Relaxed surfaces of BaY2NiO5 (Immm)

Miller indices refer to the conventional cell with roughly a = 3.8 Å, b = 5.8 Å, c = 11.3 Å. A slab's termination, or an adsorbate's site, needn't be the most stable one. Unless it was free, the lattice is the bulk crystal's, which may come from another functional.

A (112) slab (8 Ba, 8 Ni, 40 O and 16 Y atoms), relaxed in r2SCAN:
72
Lattice="8.4947 0 0 0.4109 10.4841 0 0 0 26.8099" pbc="T T F"
O 5.622 7.536 7.947
O 8.371 7.737 8.274
Ba 6.675 9.612 8.278
O 3.499 2.655 8.385
O 7.52 3.863 9.018
Y 6.94 6.186 9.04
Y 2.539 0.941 9.227
Ba 2.02 4.68 9.197
O 3.451 9.293 9.234
Ni 4.352 7.472 9.316
O 0.373 0.131 9.373
Ni 8.286 2.157 9.378
Y 5.277 3.05 9.614
O 4.877 5.159 9.599
Y 1.366 8.398 9.604
O 6.827 1.585 10.434
O 2.84 6.863 10.408
O 1.265 2.263 10.71
O 8.484 6.338 10.693
O 4.021 1.21 10.755
O 5.697 7.434 10.849
Y 8.379 0.442 11.751
Y 4.439 5.683 11.772
O 0.952 8.777 11.784
O 5.032 3.48 11.887
Ni 1.644 6.65 11.933
Ni 5.683 1.411 11.991
Ba 4.014 9.33 12.02
Ba 7.918 4.124 12.075
O 2.322 4.629 12.166
Y 2.892 2.44 12.349
Y 7.374 7.705 12.274
O 6.787 9.896 12.272
O 1.569 0.723 13.314
O 4.448 1.165 13.427
O 7.297 1.699 13.438
O 6.086 5.895 13.372
O 0.44 6.429 13.383
O 3.319 6.871 13.496
Y 1.996 5.154 14.461
O 7.007 8.183 14.538
Y 6.42 10.374 14.535
O 2.565 2.966 14.644
Ba 5.464 3.471 14.735
Ni 7.699 6.183 14.819
Ba 1.285 8.748 14.79
Ni 3.243 0.944 14.877
O 8.35 4.114 14.922
Y 0.449 1.912 15.038
O 4.347 9.301 15.026
Y 5.004 7.152 15.059
O 7.685 0.161 15.961
O 4.898 1.256 16.117
O 3.623 5.332 16.1
O 0.867 6.384 16.055
O 2.048 0.732 16.402
O 6.555 6.01 16.375
O 8.505 2.435 17.211
Y 8.105 4.544 17.196
Y 3.932 9.681 17.205
Ni 5.096 5.437 17.432
O 4.515 7.463 17.437
Ni 0.536 0.123 17.494
Ba 2.867 2.914 17.613
Y 2.348 6.653 17.583
O 1.847 8.785 17.576
Y 6.442 1.409 17.77
O 5.862 3.731 17.792
O 1.388 4.939 18.425
Ba 7.118 8.466 18.532
O 5.422 10.342 18.536
O 7.76 0.058 18.863

A (110) slab (8 Ba, 8 Ni, 40 O and 16 Y atoms), relaxed in r2SCAN with the first 24 atoms held:
72
Lattice="6.6195 0 0 -0.5273 11.7537 0 0 0 28.4026" pbc="T T F"
Y 3.411 0.868 12.626
O 5.368 2.058 12.626
Y 0.706 3.248 12.626
Y -0.162 6.745 12.626
O 1.795 7.935 12.626
Y 3.752 9.125 12.626
O 1.322 1.064 13.445
O 1.493 5.193 13.445
O 4.369 6.941 13.445
O 4.539 11.069 13.445
Ni 5.903 1.178 14.201
Ba 4.117 4.116 14.201
Ni 2.33 7.055 14.201
Ba 0.543 9.993 14.201
O 3.865 1.291 14.958
O 0.121 3.04 14.957
O 0.292 7.168 14.958
O 3.167 8.917 14.957
O 6.439 0.298 15.777
Y 1.776 1.487 15.777
Y 0.909 4.985 15.776
O 2.865 6.174 15.777
Y 4.822 7.364 15.777
Y 3.955 10.862 15.776
Ba 5.646 1.808 8.179
Ni 0.037 11.009 8.208
O 1.782 0.605 8.481
O 4.884 10.681 8.574
O 1.398 4.387 8.785
O 4.826 6.645 8.804
O 4.373 3.624 9.182
O 0.836 9.671 9.243
Y 6.146 5.109 9.521
Y 5.47 8.476 9.54
Y 2.796 10.81 9.538
Y 2.308 2.61 9.554
O 4.092 0.98 10.302
O 0.221 2.418 10.388
Ba 2.9 6.014 10.37
O 0.458 6.994 10.396
O 3.399 8.798 10.374
Ni 4.857 2.889 10.975
Ni 1.289 8.811 10.992
Ba -0.512 11.71 11.287
O 2.794 2.984 11.738
O 5.733 4.728 11.727
O 5.892 8.969 11.808
O 2.076 10.699 11.754
O 2.588 3.411 16.588
O 5.434 5.193 16.606
O 1.828 11.081 16.616
O 5.607 9.369 16.669
Ba 5.157 2.491 17.195
Ba 1.643 8.076 17.289
Ni 3.418 5.391 17.448
Ni -0.262 11.228 17.477
O 1.33 5.478 17.966
O 4.176 7.269 17.97
O 1.06 1.34 18.059
O 4.364 11.385 18.066
Y 2.215 11.565 18.812
Y 2.122 3.312 18.888
Y 4.886 9.126 18.853
O 4.048 4.408 18.991
Y 5.94 5.537 18.961
O 0.151 10.526 19.393
O 3.434 1.621 19.707
O -0.15 7.714 19.682
O 2.804 9.519 19.668
O 0.141 3.606 19.769
Ni 1.103 8.975 20.117
Ba 5.893 1.314 20.251

A (015) slab (10 Ba, 10 Ni, 50 O and 20 Y atoms), relaxed in r2SCAN with the first 24 atoms held:
90
Lattice="7.5293 0 0 1.8826 15.462 0 0 0 26.328" pbc="T T F"
O 1.882 6.135 12.119
O 5.647 6.135 12.119
Ba 3.765 10.714 12.111
Ba 7.529 10.714 12.111
O 1.882 15.294 12.103
O 5.647 15.294 12.103
Y 1.882 4.126 13.138
Y 5.647 4.126 13.138
O 1.882 8.706 13.13
O 5.647 8.706 13.13
O 3.764 2.618 13.198
O 7.529 2.618 13.198
Y 3.764 7.198 13.19
Y 7.529 7.198 13.19
Ni 1.882 13.393 13.164
O 3.765 13.393 13.164
Ni 5.647 13.393 13.164
O 7.529 13.393 13.164
Ba 1.882 0.61 14.217
Ba 5.647 0.61 14.217
O 3.764 5.189 14.209
O 7.529 5.189 14.209
O 1.882 11.492 14.225
O 5.647 11.492 14.225
Ba 5.592 15.361 8.097
O 3.744 10.803 8.161
O 7.591 10.848 8.221
O 3.762 2.65 8.8
Y 1.937 11.843 8.915
O 3.998 13.498 8.932
O 7.15 13.588 8.911
O 7.528 2.981 8.971
O 5.66 7.34 9.008
O 1.884 7.362 9.013
Y 3.776 8.849 9.008
Y 7.544 8.872 9.021
Y 5.643 11.874 9.013
Ni 1.857 2.613 9.154
Ni 5.668 2.611 9.151
Ba 7.533 5.492 9.948
Ba 3.77 5.47 9.959
O 1.933 0.858 10.094
O 5.597 0.87 10.107
O 1.924 9.916 10.114
O 5.64 9.87 10.105
O 1.925 3.413 10.993
O 5.601 3.421 10.987
O 1.867 12.739 10.981
Y 3.753 14.204 11
Y 7.518 14.209 10.986
Y 3.765 1.839 11.139
Y 7.527 1.804 11.088
Ni 1.89 8.035 11.075
O 3.77 7.993 11.083
Ni 5.653 8.026 11.068
O 7.538 8.071 11.106
O 5.643 12.627 11.165
O 1.874 3.253 15.222
O 5.642 3.331 15.245
Y 1.884 9.52 15.24
Y 5.646 9.485 15.189
O 5.651 14.16 15.163
Ni 3.758 3.298 15.26
Ni 7.522 3.289 15.253
O 3.81 7.903 15.341
O 7.486 7.912 15.335
Y 3.776 12.577 15.342
Y 7.541 12.582 15.328
O 1.898 14.047 15.347
O 7.488 1.408 16.214
O 3.772 1.454 16.223
O 3.814 10.454 16.221
O 7.478 10.466 16.234
Ba 1.879 5.832 16.38
Ba 5.641 5.854 16.369
Ni 3.743 8.713 17.177
Ni 7.555 8.711 17.174
Y 1.867 2.452 17.307
Y 5.635 2.475 17.32
O 3.752 3.985 17.32
O 7.527 3.962 17.315
Y 5.651 14.912 17.315
O 1.883 8.343 17.357
O 4.144 13.199 17.417
O 7.296 13.288 17.396
Y 1.828 14.943 17.413
O 5.65 8.674 17.528
O 1.82 0.476 18.107
O 5.668 0.521 18.167
Ba 5.702 11.426 18.231

A (010) slab (8 Ba, 8 Ni, 40 O and 16 Y atoms), relaxed in r2SCAN:
72
Lattice="7.5293 0 0 3.7652 11.312 0 0 0 27.1969" pbc="T T F"
O 3.765 2.472 8.401
O 7.53 2.472 8.401
O 3.765 8.84 8.401
O 7.53 8.84 8.401
O 1.883 5.656 9.115
O 5.647 5.656 9.115
Y 1.883 3.256 9.178
Y 5.647 3.256 9.178
Y 5.647 8.056 9.178
Y 9.412 8.056 9.178
Ba 0 0 9.316
Ba 3.765 0 9.316
Ni 3.765 5.656 9.612
Ni 7.53 5.656 9.612
O 1.882 1.637 10.705
O 5.647 1.637 10.705
O 5.648 9.675 10.705
O 9.412 9.675 10.705
O 3.765 4.097 10.782
O 7.529 4.097 10.782
O 3.765 7.215 10.782
O 7.53 7.215 10.782
O 0 0 12.142
Ni 1.882 0 12.096
O 3.765 0 12.142
Ni 5.647 0 12.095
Y 3.765 2.31 12.134
Y 7.53 2.31 12.134
Y 3.765 9.002 12.134
Y 7.529 9.002 12.134
Ba 1.883 5.656 12.251
Ba 5.647 5.656 12.251
O 1.882 1.726 13.457
O 5.647 1.726 13.457
O 5.648 9.586 13.457
O 9.412 9.586 13.457
O 3.765 3.93 13.74
O 7.53 3.93 13.74
O 3.765 7.382 13.74
O 7.529 7.382 13.74
Ba 0 0 14.946
Ba 3.765 0 14.946
Y 1.882 3.346 15.063
Y 5.647 3.346 15.063
O 1.883 5.656 15.055
Ni 3.765 5.656 15.101
O 5.647 5.656 15.055
Ni 7.53 5.656 15.101
Y 5.648 7.966 15.063
Y 9.412 7.966 15.063
O 1.883 1.559 16.415
O 5.647 1.559 16.415
O 5.647 9.753 16.415
O 9.412 9.753 16.415
O 3.765 4.019 16.492
O 7.53 4.019 16.492
O 3.765 7.293 16.492
O 7.53 7.293 16.492
Ni 1.882 0 17.585
Ni 5.647 0 17.585
Ba 1.883 5.656 17.881
Ba 5.647 5.656 17.881
Y 3.765 2.4 18.019
Y 7.529 2.4 18.019
Y 3.765 8.912 18.019
Y 7.53 8.912 18.019
O 0 0 18.082
O 3.765 0 18.082
O 1.882 3.184 18.796
O 5.647 3.184 18.796
O 5.648 8.128 18.796
O 9.412 8.128 18.796

A (013) slab (8 Ba, 8 Ni, 40 O and 16 Y atoms), relaxed in r2SCAN with the first 28 atoms held:
72
Lattice="7.5293 0 0 1.8826 10.3219 0 0 0 27.7659" pbc="T T F"
Y 1.882 7.786 11.642
Y 5.647 7.786 11.642
Ba 1.882 4.123 11.98
Ba 5.647 4.123 11.98
Y 1.882 0.461 12.319
Y 5.646 0.461 12.319
O 3.764 1.949 12.568
O 7.529 1.949 12.568
O 3.764 8.608 12.907
O 7.529 8.608 12.907
O 1.882 6.531 13.558
Ni 3.764 6.531 13.558
O 5.647 6.531 13.558
Ni 7.529 6.531 13.558
O 3.764 4.453 14.208
O 7.529 4.453 14.208
O 1.882 0.791 14.547
O 5.646 0.791 14.547
Y 3.764 2.279 14.796
Y 7.529 2.279 14.796
Ba 1.882 8.938 15.135
Ba 5.647 8.938 15.135
Y 1.882 5.276 15.473
Y 5.646 5.276 15.473
O 3.764 6.764 15.722
O 7.529 6.764 15.722
O 1.882 3.102 16.061
O 5.646 3.102 16.061
O 1.883 5.041 8.186
O 5.648 5.041 8.186
O 3.765 1.509 8.259
O 7.53 1.509 8.259
Y 1.883 2.93 8.562
Y 5.647 2.93 8.562
Ba 3.761 9.723 8.937
Ba 7.525 9.722 8.937
Y 3.765 5.894 9.137
Y 7.53 5.894 9.137
O 1.881 7.614 9.373
O 5.646 7.614 9.373
O 3.765 3.757 9.882
O 7.53 3.757 9.882
O 1.882 1.692 10.419
Ni 3.765 1.737 10.434
O 5.647 1.692 10.419
Ni 7.529 1.737 10.434
O 1.883 9.981 11.06
O 5.647 9.981 11.06
O 3.764 6.302 11.357
O 7.529 6.302 11.357
Ni 1.882 1.032 16.707
O 3.764 1.001 16.695
Ni 5.646 1.032 16.707
O 7.529 1.001 16.695
O 3.766 9.304 17.288
O 7.53 9.304 17.288
O 1.881 5.558 17.713
O 5.646 5.558 17.713
Y 3.764 7.139 17.945
Y 7.529 7.139 17.945
Ba 3.764 3.382 18.338
Ba 7.529 3.382 18.337
Y 1.881 10.131 18.562
Y 5.646 10.131 18.562
O 1.881 1.226 18.871
O 5.646 1.226 18.871
O 1.882 7.954 19.039
O 5.647 7.954 19.038
Ni 1.882 6.054 19.704
Ni 5.646 6.054 19.704
O 3.764 5.653 19.787
O 7.529 5.653 19.787

A (011) slab (4 Ba, 4 Ni, 20 O and 8 Y atoms), relaxed in r2SCAN:
36
Lattice="6.6195 0 0 -2.1414 7.2184 0 0 0 26.0604" pbc="T T F"
Ba 5.165 3.608 8.112
O 3.767 1.279 8.509
O 2.664 4.629 8.539
Y 1.397 6.384 9.326
Y 2.279 2.637 9.552
O -0.619 5.55 9.823
O 0.166 2.152 9.853
Ni 4.859 1.453 10.425
O 4.302 3.257 10.469
Ni 3.664 5.023 10.52
O 3.135 6.829 10.576
O 2.754 0.868 11.019
O 1.821 4.338 11.167
Y 0.683 0.187 11.469
Y -0.325 3.847 11.507
O 5.764 1.717 12.41
O 4.704 5.319 12.361
Ba 1.923 6.499 13.002
Ba 3.098 2.844 13.058
O 1.399 0.408 13.651
O 0.318 4.024 13.699
Y -0.139 1.937 14.592
Y -1.273 5.495 14.553
O 3.2 5.005 14.893
O 4.409 1.256 15.041
O 1.887 2.514 15.484
Ni 1.357 4.319 15.541
Ni 2.304 0.671 15.636
O 0.719 6.086 15.591
O -0.979 3.793 16.237
O -1.764 7.19 16.208
Y 2.743 6.706 16.508
Y 3.624 2.959 16.734
O 2.357 4.714 17.522
O 3.396 0.846 17.552
Ba -0.144 5.735 17.948

A (101) slab (4 Ba, 4 Ni, 20 O and 8 Y atoms), relaxed in r2SCAN with the first 15 atoms held:
36
Lattice="5.7562 0 0 -2.8781 5.9611 0 0 0 29.3651" pbc="T T F"
Y 0 5.756 12.195
O 1.381 1.392 12.726
O 4.375 1.392 12.726
Ni 0 2.989 13.258
O -1.381 4.585 13.79
O 1.381 4.585 13.79
Y 0 0.221 14.321
O 0 2.394 15.044
Ba 2.878 2.394 15.044
Y 0 4.567 15.767
O 1.381 0.203 16.298
O 4.375 0.203 16.298
Ni 0 1.8 16.83
O -1.381 3.396 17.362
O 1.381 3.396 17.362
O 0 5.117 7.743
Ba 2.878 4.516 8.123
Y 2.878 0.917 8.926
O 1.445 2.597 9.265
O 4.311 2.597 9.265
Ni 0 4.057 9.49
O -1.416 5.763 10.254
O 1.416 5.763 10.254
Y 0 1.463 10.747
O 0 3.619 11.433
Ba 2.878 3.602 11.558
Y 2.878 4.992 17.853
O 0 1.172 18.606
Ba 2.878 1.066 18.737
Y 0 3.403 19.324
O -1.567 4.976 19.894
O 1.567 4.976 19.894
Ni 0 0.728 20.443
O 1.391 2.218 20.721
O 4.365 2.218 20.721
Y 2.878 3.652 21.131

A (101) slab (8 Ba, 8 Ni, 40 O and 16 Y atoms), relaxed in r2SCAN:
72
Lattice="5.7562 0 0 0 11.9222 0 0 0 30.088" pbc="T T F"
O 2.878 11.127 7.759
Ba 0 10.575 8.195
Y 2.878 1.007 8.909
Y 0 6.958 8.945
O 1.41 8.546 9.254
O 4.346 8.546 9.254
O 1.365 2.526 9.351
O 4.391 2.526 9.351
Ni 2.878 10.099 9.525
Ni 0 3.918 9.585
O 1.337 5.798 10.205
O 4.419 5.798 10.205
O 1.481 11.686 10.261
O 4.275 11.686 10.261
Y 2.878 7.407 10.695
Y 0 1.381 10.836
Ba 2.878 3.741 11.197
O 2.878 9.55 11.415
O 0 3.629 11.465
Ba 0 9.514 11.662
Y 0 5.744 12.231
Y 2.878 11.685 12.218
O 1.506 7.348 12.705
O 4.25 7.348 12.705
O 1.38 1.377 12.768
O 4.377 1.377 12.768
Ni 2.878 8.925 13.229
Ni 0 3.007 13.256
O 1.369 4.587 13.802
O 4.388 4.587 13.802
O 1.499 10.538 13.79
O 4.257 10.538 13.79
Y 0 0.228 14.347
Y 2.878 6.181 14.298
Ba 2.878 2.448 14.878
O 2.878 8.343 15.034
O 0 2.406 15.053
Ba 0 8.302 15.209
Y 2.878 10.521 15.74
Y 0 4.568 15.789
O 1.379 0.212 16.297
O 4.378 0.212 16.297
O 1.51 6.162 16.285
O 4.247 6.162 16.285
Ni 2.878 7.743 16.831
Ni 0 1.825 16.858
O 1.498 9.373 17.319
O 4.258 9.373 17.319
O 1.372 3.402 17.382
O 4.384 3.402 17.382
Y 2.878 5.006 17.856
Y 0 10.987 17.869
Ba 2.878 1.236 18.425
O 2.878 7.121 18.622
O 0 1.2 18.672
Ba 0 7.009 18.89
Y 2.878 9.369 19.251
Y 0 3.343 19.392
O 1.397 10.986 19.826
O 4.359 10.986 19.826
O 1.541 4.952 19.883
O 4.215 4.952 19.883
Ni 2.878 6.832 20.502
Ni 0 0.651 20.562
O 1.513 8.224 20.736
O 4.243 8.224 20.736
O 1.468 2.204 20.833
O 4.288 2.204 20.833
Y 2.878 3.792 21.142
Y 0 9.743 21.178
Ba 2.878 0.175 21.892
O 0 11.545 22.328
